Relaxed structures from a DFT study of these cases:
- tetrakis(dimethylamido)hafnium adsorbed on a full inhibitor layer of CF3COOH (bound by CF3COOH + OH* → C2O2F3* + H2O; 4.2 per nm²) on amorphous HfO2 with 6.7 OH per nm²
- the reaction Hf(NMe2)4 → HfC8H24N4(H)* (in which the surface's O-H bond parts, with what it took from the surface in brackets; Hf(NMe2)4 = tetrakis(dimethylamido)hafnium) at a full inhibitor layer of CF3COOH (bound by CF3COOH + OH* → C2O2F3* + H2O; 4.2 per nm²) on amorphous HfO2 with 6.7 OH per nm²
- the reaction [C2F3O2]* + Hf(NMe2)4 → NMe2* + [C2F3O2]Hf(NMe2)3* (Hf(NMe2)4 = tetrakis(dimethylamido)hafnium) at a full inhibitor layer of CF3COOH (bound by CF3COOH + OH* → C2O2F3* + H2O; 4.2 per nm²) on amorphous HfO2 with 6.7 OH per nm²
- the reaction O-H* + Hf(NMe2)4 → O-Hf(NMe2)3* + HNMe2 (Hf(NMe2)4 = tetrakis(dimethylamido)hafnium) at a full inhibitor layer of CF3COOH (bound by CF3COOH + OH* → C2O2F3* + H2O; 4.2 per nm²) on amorphous HfO2 with 6.7 OH per nm²
- tetrakis(dimethylamido)hafnium adsorbed on a full inhibitor layer of CF3COOH (bound by CF3COOH + OH* → C2O2F3* + H2O; 4.2 per nm²), less one molecule per cell, on amorphous HfO2 with 6.7 OH per nm²
- the reaction Hf(NMe2)4 → HfC8H24N4(H)* (in which the surface's O-H bond parts, with what it took from the surface in brackets; Hf(NMe2)4 = tetrakis(dimethylamido)hafnium) at a full inhibitor layer of CF3COOH (bound by CF3COOH + OH* → C2O2F3* + H2O; 4.2 per nm²), less one molecule per cell, on amorphous HfO2 with 6.7 OH per nm²
- the reaction [C2F3O2]* + Hf(NMe2)4 → NMe2* + [C2F3O2]Hf(NMe2)3* (Hf(NMe2)4 = tetrakis(dimethylamido)hafnium) at a full inhibitor layer of CF3COOH (bound by CF3COOH + OH* → C2O2F3* + H2O; 4.2 per nm²), less one molecule per cell, on amorphous HfO2 with 6.7 OH per nm²
- the reaction O-H* + Hf(NMe2)4 → O-Hf(NMe2)3* + HNMe2 (Hf(NMe2)4 = tetrakis(dimethylamido)hafnium) at a full inhibitor layer of CF3COOH (bound by CF3COOH + OH* → C2O2F3* + H2O; 4.2 per nm²), less one molecule per cell, on amorphous HfO2 with 6.7 OH per nm²

They can include metastable forms and reference structures, such as a clean host or a free molecule. Learned potentials proposed many of the starting structures, and made any amorphous part.

A slab (C18F15H33Hf29N4O68), relaxed in r2SCAN+rVV10 with the first 49 atoms held:
167
Lattice="11.0452 0 0 -0.3012 10.8186 0 0 0 32.5" pbc="T T F"
H 3.936 6.808 6
O 4.147 7.473 6.655
H 0.503 1.544 7.021
H 2.618 3.776 7.005
O 1.034 0.885 7.479
O 1.971 3.436 7.627
H 6.892 8.544 7.691
O 1.544 9.102 7.869
O 9.528 8.735 8.066
Hf 3.057 7.979 8.209
H 4.377 10.627 8.22
O 2.018 6.307 8.3
O 4.565 9.685 8.312
O 6.901 8.257 8.61
Hf -0.088 9.996 8.559
O 10.165 4.413 8.75
Hf 2.333 1.742 8.914
O 4.261 1.958 8.916
Hf 1.026 4.792 8.981
H 6.879 6.044 8.958
O 9.872 0.572 9.287
O 6.962 5.309 9.578
O 7.571 2.533 9.751
Hf 8.725 8.243 9.782
O 1.72 0.124 9.932
Hf 5.617 9.168 10.042
O 1.548 3.061 10.13
Hf 8.717 4.309 10.109
O 3.958 7.954 10.117
Hf 5.618 2.347 10.356
O 9.403 6.454 10.389
O 10.53 9.066 10.431
O 5.564 0.263 10.567
Hf 8.797 1.012 10.78
O 7.66 9.826 10.836
O 0.983 5.385 10.872
O 5.046 4.194 10.951
O 6.887 7.56 10.973
O 9.74 2.813 11.216
Hf 6.206 5.764 11.69
O 1.466 8.172 11.661
Hf 0.733 10.249 11.7
Hf -0.152 6.857 11.828
Hf 0.517 3.438 11.92
O 7.726 4.499 11.956
O 4.279 2.079 12.061
O 6.846 1.814 12.203
Hf 3.387 7.977 12.179
O 5.192 9.052 12.168
O 10.012 0.197 12.223
O 1.05 1.494 12.365
O 4.175 6.134 12.357
O 10.253 5.052 12.566
O 2.832 10.164 12.584
Hf 5.195 0.312 12.684
Hf 4.016 3.968 12.752
O 9.366 8.112 12.772
Hf 7.348 8.703 12.795
O 2.062 4.126 13.217
O 6.776 6.845 13.462
Hf 7.449 3.184 13.561
O 5.773 4.361 13.589
O 6.66 10.452 13.639
O 0.43 9.899 13.688
O 0.38 6.861 13.906
Hf 10.77 1.056 13.991
O -0.046 3.144 14.046
O 8.826 1.741 14.16
O 2.914 8.059 14.245
Hf 10.303 5.13 14.535
O 4.369 0.248 14.639
Hf 2.249 10.012 14.648
O 3.801 3.082 14.704
Hf 10.088 8.585 14.716
O 8.324 4.697 14.795
O 7.875 8.631 14.911
O 6.479 1.986 15.005
O 1.696 1.139 15.054
Hf 1.802 3.199 15.105
H 5.644 5.007 15.243
O 9.559 10.495 15.245
Hf 7.928 0.302 15.281
Hf 7.515 6.587 15.327
O 9.534 6.777 15.591
Hf 1.762 6.917 15.56
O 0.918 4.973 15.684
O 0.823 8.693 15.806
Hf 4.73 1.8 15.883
O 5.915 5.473 16.078
O 10.741 2.155 16.336
O 3.384 6.061 16.288
O 6.239 0.205 16.843
O 2.984 9.58 16.798
O 8.586 1.835 16.914
C 9.732 2.322 17.045
O 2.884 3.391 17.03
H 6.422 3.383 17.046
O 5.49 3.226 17.252
O 7.35 7.213 17.428
O 7.84 10.114 17.438
O 3.606 0.863 17.476
Hf 4.359 5.016 17.559
C 2.9 10.502 17.619
O 1.153 6.776 17.665
C 6.741 10.577 17.732
H 2.458 2.938 17.766
F 9.626 4.569 17.756
C 9.918 3.326 18.207
C 6.714 6.942 18.459
F 0.148 3.336 18.63
O 5.558 6.463 18.573
C 1.55 6.363 18.755
F 1.293 0.16 18.89
C 2.142 10.287 18.947
O 2.642 5.782 19.052
H 3.978 2.171 19.171
F 1.86 9.011 19.164
C 6.293 10.623 19.197
F 9.134 3.078 19.255
H 6.456 3.269 19.277
F 5.739 0.8 19.423
F 5.651 9.463 19.468
F 10.696 7.523 19.591
H 2.665 3.214 19.725
N 4.563 4.146 19.766
C 7.485 7.159 19.787
F 8.191 8.279 19.772
C 3.72 2.947 19.885
F 8.329 6.121 19.938
C 0.542 6.6 19.915
F 2.841 10.748 19.994
F 7.313 10.757 20.03
C 5.955 3.786 20.098
F -0.113 5.468 20.207
H 6.523 4.68 20.345
H 3.853 7.865 20.358
F 6.671 7.178 20.845
H 3.801 2.484 20.886
H 5.988 3.127 20.97
F 1.176 7.007 21.027
H 1.394 2.436 21.095
C 3.86 8.097 21.426
Hf 3.498 5.022 21.499
H -0.072 3.295 21.58
H 2.986 8.728 21.64
H 4.756 8.698 21.628
C 0.957 3.052 21.881
N 1.727 4.25 22.134
N 3.852 6.891 22.221
H 6.2 5.477 22.695
H 0.887 2.43 22.788
N 4.615 4.113 22.93
H 0.078 5.267 22.99
H 6.715 3.82 23.062
C 1.114 4.986 23.231
C 5.946 4.582 23.265
H 1.659 5.907 23.447
H 4.95 2.107 23.527
H 3.251 2.627 23.5
C 3.965 7.218 23.627
C 4.269 2.951 23.721
H 4.896 7.769 23.835
H 3.132 7.859 23.96
H 1.09 4.379 24.149
H 3.962 6.314 24.238
H 6.017 4.835 24.334
H 4.333 3.168 24.799

A slab (C10F15H9Hf28O68), relaxed in r2SCAN+rVV10 with the first 49 atoms held:
130
Lattice="11.0452 0 0 -0.3012 10.8186 0 0 0 27.5" pbc="T T F"
H 3.936 6.808 6
O 4.147 7.473 6.655
H 0.503 1.544 7.021
H 2.618 3.776 7.005
O 1.034 0.885 7.479
O 1.971 3.436 7.627
H 6.892 8.544 7.691
O 1.544 9.102 7.869
O 9.528 8.735 8.066
Hf 3.057 7.979 8.209
H 4.377 10.627 8.22
O 2.018 6.307 8.3
O 4.565 9.685 8.312
O 6.901 8.257 8.61
Hf -0.088 9.996 8.559
O 10.165 4.413 8.75
Hf 2.333 1.742 8.914
O 4.261 1.958 8.916
Hf 1.026 4.792 8.981
H 6.879 6.044 8.958
O 9.872 0.572 9.287
O 6.962 5.309 9.578
O 7.571 2.533 9.751
Hf 8.725 8.243 9.782
O 1.72 0.124 9.932
Hf 5.617 9.168 10.042
O 1.548 3.061 10.13
Hf 8.717 4.309 10.109
O 3.958 7.954 10.117
Hf 5.618 2.347 10.356
O 9.403 6.454 10.389
O 10.53 9.066 10.431
O 5.564 0.263 10.567
Hf 8.797 1.012 10.78
O 7.66 9.826 10.836
O 0.983 5.385 10.872
O 5.046 4.194 10.951
O 6.887 7.56 10.973
O 9.74 2.813 11.215
Hf 6.206 5.764 11.69
O 1.466 8.172 11.661
Hf 0.733 10.249 11.7
Hf -0.152 6.857 11.828
Hf 0.517 3.438 11.92
O 7.726 4.499 11.956
O 4.279 2.079 12.061
O 6.846 1.814 12.203
Hf 3.387 7.977 12.179
O 5.192 9.052 12.168
O 10.006 0.194 12.226
O 1.043 1.492 12.36
O 4.173 6.132 12.356
O 10.264 5.053 12.567
O 2.833 10.172 12.584
Hf 5.188 0.312 12.688
Hf 4.019 3.966 12.76
O 9.374 8.109 12.776
Hf 7.35 8.711 12.788
O 2.071 4.106 13.226
O 6.782 6.854 13.454
Hf 7.458 3.163 13.567
O 5.785 4.366 13.569
O 6.65 10.453 13.639
O 0.43 9.905 13.69
O 0.394 6.849 13.91
Hf 10.77 1.06 13.994
O -0.041 3.145 14.048
O 8.823 1.732 14.159
O 2.892 8.077 14.228
Hf 10.306 5.119 14.541
O 4.362 0.26 14.647
Hf 10.092 8.602 14.718
Hf 2.25 10.02 14.658
O 3.845 3.107 14.757
O 8.341 4.7 14.765
O 7.88 8.647 14.907
O 1.688 1.157 15.05
O 6.462 1.99 15.017
H 5.76 4.952 14.989
Hf 1.81 3.206 15.111
Hf 7.923 0.287 15.29
Hf 7.541 6.598 15.311
O 9.562 10.501 15.254
Hf 1.747 6.918 15.524
O 9.549 6.783 15.589
O 0.893 4.963 15.732
O 0.818 8.696 15.807
Hf 4.732 1.764 15.943
O 5.97 5.371 15.898
O 3.417 5.898 15.87
O 10.7 2.17 16.342
O 3.054 9.496 16.73
O 6.244 0.178 16.848
O 8.542 1.811 16.887
C 9.676 2.326 17.03
O 2.935 3.265 17.009
Hf 4.383 4.939 17.176
O 5.485 3.124 17.423
H 6.45 3.17 17.422
O 7.247 7.16 17.388
O 7.838 10.079 17.443
O 3.621 0.745 17.53
C 3.024 10.349 17.636
F 9.556 4.582 17.722
O 1.453 6.827 17.721
C 6.738 10.532 17.744
H 2.543 2.928 17.824
C 9.805 3.332 18.194
C 6.706 6.697 18.409
O 5.633 6.049 18.493
F -0.001 3.326 18.693
O 3.017 5.538 18.701
C 1.965 6.24 18.682
F 1.145 9.835 18.927
C 2.479 9.903 19.011
F 8.945 3.093 19.179
C 6.275 10.558 19.209
F 2.943 8.692 19.345
F 5.466 9.492 19.404
F 5.885 0.845 19.479
F 8.396 7.816 19.657
C 7.456 6.889 19.752
F 0.283 7.26 20.031
F 7.297 10.471 20.044
F 2.799 10.757 19.979
F 8.034 5.716 20.065
C 1.26 6.362 20.061
F 0.734 5.177 20.406
F 6.614 7.215 20.731
F 2.139 6.705 21.006

A slab (C16F12H34Hf29N4O67), relaxed in r2SCAN+rVV10 with the first 49 atoms held:
162
Lattice="11.0452 0 0 -0.3012 10.8186 0 0 0 32.5" pbc="T T F"
H 3.936 6.808 6
O 4.147 7.473 6.655
H 0.503 1.544 7.021
H 2.618 3.776 7.005
O 1.034 0.885 7.479
O 1.971 3.436 7.627
H 6.892 8.544 7.691
O 1.544 9.102 7.869
O 9.528 8.735 8.066
Hf 3.057 7.979 8.209
H 4.377 10.627 8.22
O 2.018 6.307 8.3
O 4.565 9.685 8.312
O 6.901 8.257 8.61
Hf -0.088 9.996 8.559
O 10.165 4.413 8.75
Hf 2.333 1.742 8.914
O 4.261 1.958 8.916
Hf 1.026 4.792 8.981
H 6.879 6.044 8.958
O 9.872 0.572 9.287
O 6.962 5.309 9.578
O 7.571 2.533 9.751
Hf 8.725 8.243 9.782
O 1.72 0.124 9.932
Hf 5.617 9.168 10.042
O 1.548 3.061 10.13
Hf 8.717 4.309 10.109
O 3.958 7.954 10.117
Hf 5.618 2.347 10.356
O 9.403 6.454 10.389
O 10.53 9.066 10.431
O 5.564 0.263 10.567
Hf 8.797 1.012 10.78
O 7.66 9.826 10.836
O 0.983 5.385 10.872
O 5.046 4.194 10.951
O 6.887 7.56 10.973
O 9.74 2.813 11.216
Hf 6.206 5.764 11.69
O 1.466 8.172 11.661
Hf 0.733 10.249 11.7
Hf -0.152 6.857 11.828
Hf 0.517 3.438 11.92
O 7.726 4.499 11.956
O 4.279 2.079 12.061
O 6.846 1.814 12.203
Hf 3.387 7.977 12.179
O 5.192 9.052 12.168
O 9.987 0.197 12.239
O 1.029 1.488 12.361
O 4.174 6.13 12.358
O 10.277 5.049 12.583
O 2.814 10.176 12.574
Hf 5.183 0.311 12.681
Hf 4.034 3.958 12.778
O 9.372 8.111 12.788
Hf 7.351 8.708 12.791
O 2.088 4.075 13.23
O 6.789 6.856 13.462
Hf 7.484 3.171 13.55
O 5.805 4.374 13.559
O 6.655 10.458 13.61
O 0.41 9.907 13.69
O 0.4 6.851 13.913
Hf 10.756 1.056 13.997
O -0.028 3.138 14.073
O 8.835 1.756 14.188
O 2.895 8.085 14.205
O 4.342 0.253 14.624
Hf 10.329 5.117 14.562
Hf 10.092 8.607 14.729
Hf 2.231 10.03 14.658
O 3.884 3.112 14.816
O 8.355 4.707 14.76
H 5.793 4.925 14.944
O 7.873 8.653 14.94
O 6.474 2 14.962
O 1.646 1.152 15.07
Hf 1.834 3.194 15.127
Hf 7.881 0.295 15.276
Hf 7.544 6.588 15.321
O 9.543 10.503 15.301
Hf 1.788 6.924 15.5
O 9.553 6.791 15.592
O 0.938 4.975 15.728
O 3.442 5.873 15.818
O 0.834 8.704 15.801
O 5.993 5.321 15.874
Hf 4.815 1.685 15.966
O 10.627 2.316 16.468
O 3.165 9.354 16.635
O 6.329 0.087 16.676
O 8.538 1.638 16.987
O 2.929 3.184 17.032
C 9.552 2.377 17.08
Hf 4.388 4.839 17.091
O 7.271 7.069 17.44
O 3.787 0.559 17.52
O 5.499 3.038 17.459
H 6.46 3.105 17.544
F 9.696 4.725 17.462
H 6.536 0.09 17.617
H 11.017 0.116 17.567
C 3.495 10.12 17.55
O 1.59 6.924 17.703
H 2.537 2.905 17.871
C 9.426 3.555 18.083
C 6.732 6.515 18.422
H 0.64 9.697 18.356
H 1.417 0.588 18.469
O 5.69 5.826 18.461
C 0.261 10.725 18.468
F 8.182 3.675 18.591
O 3.059 5.492 18.639
C 2.084 6.291 18.645
F 4.285 8.204 18.735
C 3.948 9.491 18.887
H 8.622 10.433 18.865
F 10.28 3.433 19.095
H 9.552 9.027 19.414
F 5.017 10.139 19.376
C 9.328 10.078 19.639
N 10.829 0.067 19.68
H 3.356 2.364 19.672
F 8.746 6.615 19.68
H 1.668 2.941 19.847
C 7.422 6.75 19.789
F 2.969 9.56 19.792
C 1.426 6.494 20.031
F 0.562 7.504 20.014
F 7.149 8 20.197
C 2.575 2.654 20.4
F 0.765 5.38 20.381
H 8.8 10.104 20.599
F 6.985 5.901 20.713
H 8.452 1.799 20.922
H 2.931 3.565 20.905
F 2.355 6.738 20.962
H 8.542 3.541 21.225
N 2.293 1.578 21.321
Hf 0.363 0.926 21.448
H 4.288 0.883 21.408
C 8.745 2.552 21.66
H 1.305 9.216 21.822
N 10.137 2.404 22.021
C 3.468 1.196 22.072
H 8.084 2.442 22.534
H 10.427 4.449 22.493
H 3.24 0.365 22.742
H 3.849 2.028 22.684
H 0.094 8.277 22.702
C 0.734 9.171 22.755
C 10.565 3.449 22.93
N -0.037 10.384 22.946
H 0.58 3.337 23.177
H 1.455 9.015 23.572
H 9.998 3.423 23.873
H 9.537 9.524 24.197
C 10.249 10.363 24.174
H 9.985 0.471 24.286
H -0.143 10.253 25.052

A slab (C16F12H34Hf29N4O67), relaxed in r2SCAN+rVV10 with the first 49 atoms held:
162
Lattice="11.0452 0 0 -0.3012 10.8186 0 0 0 32.5" pbc="T T F"
H 3.936 6.808 6
O 4.147 7.473 6.655
H 0.503 1.544 7.021
H 2.618 3.776 7.005
O 1.034 0.885 7.479
O 1.971 3.436 7.627
H 6.892 8.544 7.691
O 1.544 9.102 7.869
O 9.528 8.735 8.066
Hf 3.057 7.979 8.209
H 4.377 10.627 8.22
O 2.018 6.307 8.3
O 4.565 9.685 8.312
O 6.901 8.257 8.61
Hf -0.088 9.996 8.559
O 10.165 4.413 8.75
Hf 2.333 1.742 8.914
O 4.261 1.958 8.916
Hf 1.026 4.792 8.981
H 6.879 6.044 8.958
O 9.872 0.572 9.287
O 6.962 5.309 9.578
O 7.571 2.533 9.751
Hf 8.725 8.243 9.782
O 1.72 0.124 9.932
Hf 5.617 9.168 10.042
O 1.548 3.061 10.13
Hf 8.717 4.309 10.109
O 3.958 7.954 10.117
Hf 5.618 2.347 10.356
O 9.403 6.454 10.389
O 10.53 9.066 10.431
O 5.564 0.263 10.567
Hf 8.797 1.012 10.78
O 7.66 9.826 10.836
O 0.983 5.385 10.872
O 5.046 4.194 10.951
O 6.887 7.56 10.973
O 9.74 2.813 11.216
Hf 6.206 5.764 11.69
O 1.466 8.172 11.661
Hf 0.733 10.249 11.7
Hf -0.152 6.857 11.828
Hf 0.517 3.438 11.92
O 7.726 4.499 11.956
O 4.279 2.079 12.061
O 6.846 1.814 12.203
Hf 3.387 7.977 12.179
O 5.192 9.052 12.168
O 9.99 0.193 12.237
O 1.032 1.486 12.363
O 4.176 6.133 12.361
O 10.272 5.048 12.575
O 2.815 10.174 12.577
Hf 5.179 0.311 12.684
Hf 4.032 3.957 12.775
O 9.371 8.11 12.787
Hf 7.351 8.709 12.79
O 2.084 4.083 13.222
Hf 7.478 3.175 13.549
O 6.796 6.853 13.461
O 5.802 4.379 13.562
O 6.653 10.457 13.614
O 0.409 9.904 13.695
O 0.394 6.856 13.911
Hf 10.754 1.054 13.993
O -0.029 3.134 14.069
O 8.834 1.758 14.18
O 2.888 8.086 14.215
Hf 10.33 5.114 14.549
O 4.335 0.256 14.628
Hf 10.087 8.606 14.731
Hf 2.23 10.029 14.665
O 3.874 3.094 14.787
O 8.362 4.696 14.776
O 7.88 8.648 14.935
O 6.469 2.006 14.959
H 5.779 4.944 14.959
O 1.638 1.15 15.083
Hf 1.839 3.193 15.118
Hf 7.877 0.308 15.275
Hf 7.548 6.59 15.321
O 9.538 10.507 15.303
Hf 1.771 6.924 15.507
O 9.558 6.78 15.605
O 0.94 4.969 15.703
O 3.432 5.887 15.848
O 0.819 8.699 15.816
O 5.984 5.349 15.881
Hf 4.811 1.695 15.967
O 10.629 2.342 16.492
O 6.316 0.104 16.664
O 3.11 9.383 16.677
O 8.527 1.679 16.962
O 2.943 3.213 17.025
C 9.537 2.424 17.067
Hf 4.396 4.884 17.128
O 5.497 3.074 17.441
O 7.243 7.163 17.412
O 3.78 0.592 17.538
H 6.46 3.159 17.47
H 6.515 0.045 17.605
C 3.396 10.161 17.6
O 1.465 6.802 17.7
H 10.518 10.715 17.703
H 2.526 2.908 17.843
F 8.103 4.172 17.861
F 10.224 4.582 17.859
C 9.33 3.611 18.053
H 1.066 1.827 18.44
C 6.68 6.683 18.415
O 5.667 5.947 18.473
C 1.943 6.13 18.62
O 3.041 5.506 18.658
H 0.434 9.628 18.711
C 10.613 10.307 18.72
F 4.768 8.684 18.819
H 9.728 9.692 18.914
C 3.707 9.504 18.967
H 8.079 0.888 19.08
F 9.389 3.227 19.328
F 2.682 8.766 19.404
H 6.62 10.401 19.423
H 2.082 0.847 19.513
C 1.13 1.393 19.455
N -0.006 0.541 19.711
F 8.052 8.113 19.75
C 7.34 0.534 19.801
H 6.514 1.265 19.822
F -0.037 6.663 19.842
C 7.321 6.999 19.792
C 1.119 6.016 19.926
F 4.001 10.4 19.902
F 8.125 5.978 20.13
H 1.169 2.214 20.175
F 0.865 4.72 20.177
F 6.395 7.133 20.739
F 1.812 6.506 20.96
N 7.941 0.342 21.096
H 0.321 8.883 21.257
Hf 9.937 0.603 21.428
H 6.283 9.671 21.755
H 8.382 3.319 21.949
H 9.759 4.43 22.01
C 6.694 10.644 22.062
H 6.146 0.511 22.2
N 10.222 2.395 22.343
C 0.113 8.869 22.329
C 9.325 3.524 22.458
H 0.976 3.489 22.601
H 10.67 7.911 22.562
N 10.336 10 22.701
H 1.081 8.876 22.855
H 1.086 1.755 22.957
C 0.433 2.632 23.028
H 7.172 10.506 23.036
H 9.1 3.758 23.51
H 0.28 2.841 24.097
C 10.052 10.027 24.119
H 9.765 0.095 24.38
H 9.485 9.142 24.443
H -0.07 10.06 24.718

A slab (C16F12H34Hf29N4O67), relaxed in r2SCAN+rVV10 with the first 49 atoms held:
162
Lattice="11.0452 0 0 -0.3012 10.8186 0 0 0 32.5" pbc="T T F"
H 3.936 6.808 6
O 4.147 7.473 6.655
H 0.503 1.544 7.021
H 2.618 3.776 7.005
O 1.034 0.885 7.479
O 1.971 3.436 7.627
H 6.892 8.544 7.691
O 1.544 9.102 7.869
O 9.528 8.735 8.066
Hf 3.057 7.979 8.209
H 4.377 10.627 8.22
O 2.018 6.307 8.3
O 4.565 9.685 8.312
O 6.901 8.257 8.61
Hf -0.088 9.996 8.559
O 10.165 4.413 8.75
Hf 2.333 1.742 8.914
O 4.261 1.958 8.916
Hf 1.026 4.792 8.981
H 6.879 6.044 8.958
O 9.872 0.572 9.287
O 6.962 5.309 9.578
O 7.571 2.533 9.751
Hf 8.725 8.243 9.782
O 1.72 0.124 9.932
Hf 5.617 9.168 10.042
O 1.548 3.061 10.13
Hf 8.717 4.309 10.109
O 3.958 7.954 10.117
Hf 5.618 2.347 10.356
O 9.403 6.454 10.389
O 10.53 9.066 10.431
O 5.564 0.263 10.567
Hf 8.797 1.012 10.78
O 7.66 9.826 10.836
O 0.983 5.385 10.872
O 5.046 4.194 10.951
O 6.887 7.56 10.973
O 9.74 2.813 11.216
Hf 6.206 5.764 11.69
O 1.466 8.172 11.661
Hf 0.733 10.249 11.7
Hf -0.152 6.857 11.828
Hf 0.517 3.438 11.92
O 7.726 4.499 11.956
O 4.279 2.079 12.061
O 6.846 1.814 12.203
Hf 3.387 7.977 12.179
O 5.192 9.052 12.168
O 9.994 0.195 12.236
O 1.03 1.49 12.361
O 4.175 6.13 12.357
O 10.276 5.048 12.576
O 2.815 10.171 12.576
Hf 5.189 0.313 12.68
Hf 4.03 3.958 12.777
O 9.375 8.106 12.791
Hf 7.354 8.708 12.789
O 2.083 4.085 13.24
Hf 7.482 3.176 13.548
O 6.79 6.856 13.458
O 5.801 4.38 13.557
O 6.661 10.458 13.606
O 0.411 9.903 13.695
O 0.401 6.847 13.921
Hf 10.763 1.059 14.001
O -0.026 3.141 14.08
O 8.838 1.763 14.166
O 2.881 8.07 14.207
O 4.351 0.243 14.62
Hf 10.327 5.119 14.555
Hf 10.091 8.607 14.735
Hf 2.238 10.024 14.654
O 3.884 3.107 14.806
O 8.357 4.712 14.754
H 5.789 4.941 14.93
O 7.878 8.647 14.936
O 6.467 2.002 14.951
O 1.671 1.153 15.053
Hf 1.836 3.197 15.135
Hf 7.879 0.317 15.265
Hf 7.549 6.594 15.317
O 9.533 10.506 15.293
Hf 1.775 6.92 15.52
O 9.558 6.786 15.607
O 0.904 4.965 15.764
O 3.42 5.848 15.822
O 0.828 8.705 15.82
O 5.988 5.34 15.862
Hf 4.805 1.682 15.962
O 10.705 2.209 16.454
O 3.183 9.311 16.619
O 6.328 0.107 16.669
O 8.557 1.714 16.932
O 2.958 3.176 17.031
C 9.652 2.312 17.101
Hf 4.406 4.84 17.09
O 5.534 3.043 17.435
O 7.27 7.094 17.427
O 3.753 0.533 17.477
H 6.499 3.099 17.451
C 3.481 10.096 17.528
H 6.542 0.068 17.608
F 9.127 4.532 17.736
O 1.603 6.916 17.745
H 10.282 10.586 17.687
H 2.528 2.933 17.863
C 9.625 3.364 18.238
C 6.768 6.511 18.409
H 10.028 8.988 18.416
O 5.719 5.829 18.463
O 3.093 5.48 18.642
C 10.321 10.026 18.631
H 8.034 0.439 18.732
F 10.842 3.625 18.715
C 2.124 6.288 18.675
F 4.273 8.22 18.775
C 3.895 9.498 18.89
H 0.331 9.99 18.935
H 1.734 1.415 19.026
H 7.815 9.514 19.083
F 8.835 3.007 19.248
F 4.918 10.183 19.42
C 8.088 10.511 19.458
F 8.742 7.103 19.618
F 2.865 9.555 19.743
N 9.51 10.614 19.683
H 2.188 2.979 19.771
C 7.5 6.654 19.77
C 2.154 1.883 19.923
H 3.195 1.542 20.021
C 1.55 6.511 20.097
F 0.65 7.485 20.118
F 7.547 5.476 20.396
H 7.535 10.683 20.385
F 0.968 5.381 20.534
F 6.822 7.517 20.543
F 2.539 6.819 20.945
N 1.359 1.556 21.074
Hf 10.742 0.422 21.384
H 10.14 3.359 21.781
H 9.022 8.706 22.031
H 8.4 3.364 22.095
H 1.889 3.269 22.208
C 1.87 2.172 22.285
H 10.323 7.543 22.301
N 9.365 1.507 22.412
C 9.362 2.957 22.437
H 2.89 1.833 22.52
N -0.164 9.58 22.479
C 9.917 8.511 22.631
H 1.534 8.384 22.876
H 7.339 1.277 22.97
H 1.235 1.92 23.145
H 1.774 10.124 23.076
C 1.053 9.314 23.214
C 8.346 0.955 23.276
H 8.065 10.681 23.255
H 9.541 3.347 23.451
H 9.599 8.394 23.678
H 8.483 1.267 24.323
H 0.866 9.209 24.293

A slab (C8F12H10Hf28O67), relaxed in r2SCAN+rVV10 with the first 49 atoms held:
125
Lattice="11.0452 0 0 -0.3012 10.8186 0 0 0 27.5" pbc="T T F"
H 3.936 6.808 6
O 4.147 7.473 6.655
H 0.503 1.544 7.021
H 2.618 3.776 7.005
O 1.034 0.885 7.479
O 1.971 3.436 7.627
H 6.892 8.544 7.691
O 1.544 9.102 7.869
O 9.528 8.735 8.066
Hf 3.057 7.979 8.209
H 4.377 10.627 8.22
O 2.018 6.307 8.3
O 4.565 9.685 8.312
O 6.901 8.257 8.61
Hf -0.088 9.996 8.559
O 10.165 4.413 8.75
Hf 2.333 1.742 8.914
O 4.261 1.958 8.916
Hf 1.026 4.792 8.981
H 6.879 6.044 8.958
O 9.872 0.572 9.287
O 6.962 5.309 9.578
O 7.571 2.533 9.751
Hf 8.725 8.243 9.782
O 1.72 0.124 9.932
Hf 5.617 9.168 10.042
O 1.548 3.061 10.13
Hf 8.717 4.309 10.109
O 3.958 7.954 10.117
Hf 5.618 2.347 10.356
O 9.403 6.454 10.389
O 10.53 9.066 10.431
O 5.564 0.263 10.567
Hf 8.797 1.012 10.78
O 7.66 9.826 10.836
O 0.983 5.385 10.872
O 5.046 4.194 10.951
O 6.887 7.56 10.973
O 9.74 2.813 11.215
Hf 6.206 5.764 11.69
O 1.466 8.172 11.661
Hf 0.733 10.249 11.7
Hf -0.152 6.857 11.828
Hf 0.517 3.438 11.92
O 7.726 4.499 11.956
O 4.279 2.079 12.061
O 6.846 1.814 12.203
Hf 3.387 7.977 12.179
O 5.192 9.052 12.168
O 9.985 0.196 12.241
O 1.027 1.488 12.362
O 4.175 6.131 12.359
O 10.278 5.049 12.584
O 2.814 10.175 12.574
Hf 5.182 0.312 12.682
Hf 4.034 3.958 12.776
O 9.375 8.107 12.786
Hf 7.354 8.714 12.787
O 2.086 4.079 13.226
O 6.789 6.858 13.455
Hf 7.483 3.169 13.552
O 5.806 4.375 13.561
O 6.651 10.46 13.61
O 0.409 9.906 13.692
O 0.399 6.855 13.92
Hf 10.754 1.054 14.002
O -0.029 3.137 14.08
O 8.832 1.752 14.191
O 2.892 8.083 14.207
O 4.341 0.254 14.622
Hf 10.331 5.118 14.563
Hf 10.092 8.607 14.731
Hf 2.233 10.031 14.657
O 3.882 3.101 14.798
O 8.362 4.698 14.774
H 5.8 4.921 14.948
O 7.88 8.658 14.921
O 6.472 2.002 14.965
O 1.646 1.155 15.068
Hf 1.839 3.196 15.12
Hf 7.876 0.294 15.279
Hf 7.543 6.593 15.307
O 9.541 10.502 15.307
Hf 1.786 6.928 15.509
O 9.55 6.788 15.605
O 0.938 4.973 15.727
O 3.442 5.869 15.822
O 0.833 8.706 15.811
O 6.001 5.325 15.875
Hf 4.807 1.689 15.966
O 10.625 2.288 16.491
O 3.161 9.349 16.636
O 6.308 0.091 16.681
O 8.527 1.622 16.994
O 2.943 3.196 17.025
C 9.552 2.343 17.107
Hf 4.406 4.864 17.102
O 7.167 7.229 17.347
O 3.717 0.577 17.489
O 5.503 3.055 17.453
H 6.465 3.119 17.514
H 6.524 0.095 17.62
C 3.424 10.139 17.552
F 9.942 4.622 17.722
O 1.561 6.88 17.715
H 2.534 2.917 17.853
C 9.444 3.461 18.183
O 5.658 5.961 18.446
C 6.59 6.792 18.365
F 8.169 3.704 18.549
O 3.057 5.471 18.639
C 2.023 6.192 18.635
F 4.13 8.268 18.857
C 3.763 9.554 18.938
F 10.127 3.127 19.281
F 4.769 10.232 19.504
F 7.319 8.667 19.618
C 7.137 7.344 19.704
F 2.695 9.636 19.736
F 0.095 6.815 19.893
F 8.322 6.77 19.948
C 1.277 6.219 19.99
F 1.089 4.969 20.433
F 6.322 7.092 20.72
F 2.017 6.877 20.893
